Relaxed structures from a DFT study of a free-standing (111) film of 5 cation layers cut from monoclinic (P21/c) Hf0.5Zr0.5O2; Hf and Zr in alternate planes, with 1 HCl taken up on each face per 49 Å² cell

They can include metastable forms, forms that only their symmetry keeps from distorting, and reference structures, such as a clean host or a free molecule. Many lattices were held, and may come from another functional. Learned potentials proposed many of the starting structures, and made any amorphous part.

A film (2 Cl, 2 H, 10 Hf, 40 O and 10 Zr atoms), relaxed in r2SCAN+rVV10:
64
Lattice="7.2949 0 0 -3.1298 6.7151 0 0 0 30" pbc="T T F"
Cl 3.991 4.419 7.002
H -1.854 5.692 7.576
O -1.147 6.089 8.14
O -0.328 1.201 8.546
O 1.609 5.45 8.531
O 3.434 2.002 8.828
Zr 5.169 0.66 9.196
Zr 1.589 1.133 9.24
Hf 3.197 4.137 9.333
Hf -0.123 4.789 9.497
O 1.26 3.225 9.779
O 5.25 4.133 9.876
O 0.023 6.607 10.341
O 3.109 5.928 10.452
O 5.469 1.603 10.996
O 1.072 0.998 11.251
O 3.255 3.372 11.384
O -0.141 4.388 11.625
Zr 5.235 3.396 11.923
Zr 1.389 2.955 12.089
Hf 6.496 0.214 12.208
Hf -0.505 6.487 12.366
O -2.391 5.511 12.662
O 1.485 6.504 12.845
O -0.498 2.189 13.071
O 2.393 1.516 13.348
O 1.846 3.96 13.813
O 4.65 3.241 14.029
O -0.434 5.6 14.291
O 3.438 6.665 14.457
Zr -2.353 5.192 14.886
Zr 1.547 5.691 14.863
Hf 6.204 2.037 15.1
Hf 2.813 2.541 15.081
O 4.307 1.088 15.499
O 0.9 2.12 15.64
O 3.104 4.476 15.96
O -1.344 3.759 16.157
O -1.892 6.205 16.621
O 0.952 5.525 16.91
O 6.277 1.209 17.077
O 2.842 2.242 17.297
Zr 0.96 1.244 17.598
Zr 4.393 0.804 17.754
Hf -0.926 4.773 17.875
Hf 2.522 4.323 18.038
O 0.593 3.367 18.347
O 4.507 4.35 18.551
O 2.515 0.003 18.731
O 2.332 6.116 18.956
O 4.691 1.789 19.51
O 0.438 1.125 19.643
O 2.519 3.578 20.057
O -0.814 4.521 20.195
Zr 0.584 2.951 20.503
Hf 5.728 0.35 20.737
Zr 4.552 3.599 20.654
Hf -1.125 6.587 20.71
O 4.307 5.756 21.139
O 0.801 6.518 21.373
O 6.15 2.258 21.459
O 1.656 1.594 21.826
H 2.351 1.982 22.405
Cl 3.731 3.347 22.998

A film (2 Cl, 2 H, 10 Hf, 40 O and 10 Zr atoms), relaxed in r2SCAN+rVV10:
64
Lattice="7.2949 0 0 -3.1298 6.7151 0 0 0 29.8" pbc="T T F"
Cl 4.01 4.408 7.008
H -1.835 5.681 7.578
O -1.127 6.077 8.14
O 1.628 5.438 8.537
O -0.309 1.182 8.554
O 3.455 1.989 8.828
Zr 5.186 0.647 9.203
Zr 1.609 1.121 9.243
Hf 3.217 4.123 9.338
Hf -0.104 4.777 9.5
O 1.279 3.212 9.782
O 5.267 4.128 9.884
O 0.041 6.597 10.344
O 3.119 5.911 10.464
O 5.497 1.598 10.997
O 1.091 0.987 11.254
O 3.277 3.344 11.386
O -0.119 4.38 11.627
Zr 5.254 3.389 11.935
Zr 1.407 2.946 12.089
Hf 6.519 0.209 12.21
Hf -0.489 6.475 12.367
O -2.371 5.501 12.664
O 1.5 6.51 12.846
O -0.477 2.189 13.078
O 2.388 1.496 13.368
O 1.887 3.96 13.799
O 4.67 3.238 14.04
O -0.407 5.562 14.284
O 3.465 6.667 14.444
Zr 1.572 5.69 14.846
Zr -2.329 5.201 14.903
Hf 6.233 2.035 15.108
Hf 2.829 2.542 15.08
O 4.32 1.081 15.494
O 0.908 2.173 15.67
O 3.112 4.492 15.96
O -1.366 3.743 16.196
O -1.834 6.245 16.601
O 0.955 5.508 16.894
O 6.314 1.109 17.039
O 2.865 2.263 17.283
Zr 0.958 1.285 17.65
Zr 4.395 0.807 17.715
Hf -0.883 4.81 17.863
Hf 2.491 4.319 18.01
O 0.6 3.381 18.368
O 4.498 4.437 18.53
O 2.507 0.073 18.716
O 2.246 6.077 19.006
O 4.909 1.876 19.326
O 0.435 1.161 19.737
O 2.573 3.421 20.009
O -0.785 4.617 20.141
Zr 4.561 3.666 20.472
Hf 5.72 0.451 20.695
Zr 0.591 3.074 20.691
Hf -1.175 6.638 20.701
O 4.251 5.673 21.164
O 3.853 0.213 21.282
O 5.982 2.407 21.47
O 1.419 1.481 21.976
Cl 1.234 4.3 22.739
H 1.833 1.777 22.792

A film (2 Cl, 2 H, 10 Hf, 40 O and 10 Zr atoms), relaxed in r2SCAN+rVV10:
64
Lattice="7.2949 0 0 -3.1298 6.7151 0 0 0 29.8" pbc="T T F"
H -1.242 5.919 6.988
Cl -0.614 3.408 7.084
O -0.867 6.225 7.819
O 1.815 5.309 8.336
O -0.215 0.761 8.476
O 3.522 2.101 8.62
Zr 5.208 0.562 9.063
Zr 1.67 1.1 9.076
Hf -0.098 4.671 9.128
Hf 3.215 4.076 9.344
O 1.268 3.141 9.673
O 5.219 4.307 9.732
O 0.059 6.573 10.072
O 2.91 5.839 10.472
O 5.593 1.647 10.772
O 1.108 0.934 11.087
O 3.299 3.277 11.244
O -0.122 4.384 11.421
Zr 5.294 3.408 11.778
Zr 1.371 2.926 11.93
Hf 6.519 0.22 12.073
Hf -0.477 6.455 12.137
O -2.386 5.495 12.5
O 1.474 6.621 12.711
O -0.469 2.218 12.913
O 2.351 1.478 13.198
O 1.902 3.987 13.595
O 4.671 3.232 13.852
O -0.411 5.545 14.076
O 3.457 6.683 14.285
Zr -2.338 5.202 14.709
Zr 1.547 5.703 14.677
Hf 6.212 2.05 14.941
Hf 2.822 2.543 14.885
O 4.312 1.096 15.334
O 0.903 2.177 15.474
O 3.114 4.491 15.77
O -1.358 3.769 15.995
O -1.849 6.238 16.419
O 0.961 5.536 16.725
O 6.294 1.209 16.898
O 2.854 2.263 17.116
Zr 0.976 1.267 17.419
Zr 4.4 0.819 17.572
Hf -0.912 4.796 17.697
Hf 2.533 4.34 17.848
O 0.6 3.385 18.167
O 4.514 4.393 18.37
O 2.526 0.028 18.55
O 2.328 6.129 18.778
O 4.712 1.817 19.318
O 0.448 1.145 19.462
O 2.531 3.59 19.868
O -0.803 4.546 20.012
Zr 0.593 2.972 20.32
Zr 4.561 3.622 20.468
Hf -1.117 6.611 20.531
Hf 5.737 0.372 20.552
O 4.314 5.779 20.958
O 0.809 6.549 21.191
O 6.159 2.282 21.274
O 1.662 1.617 21.646
H 2.359 2.005 22.223
Cl 3.741 3.371 22.812
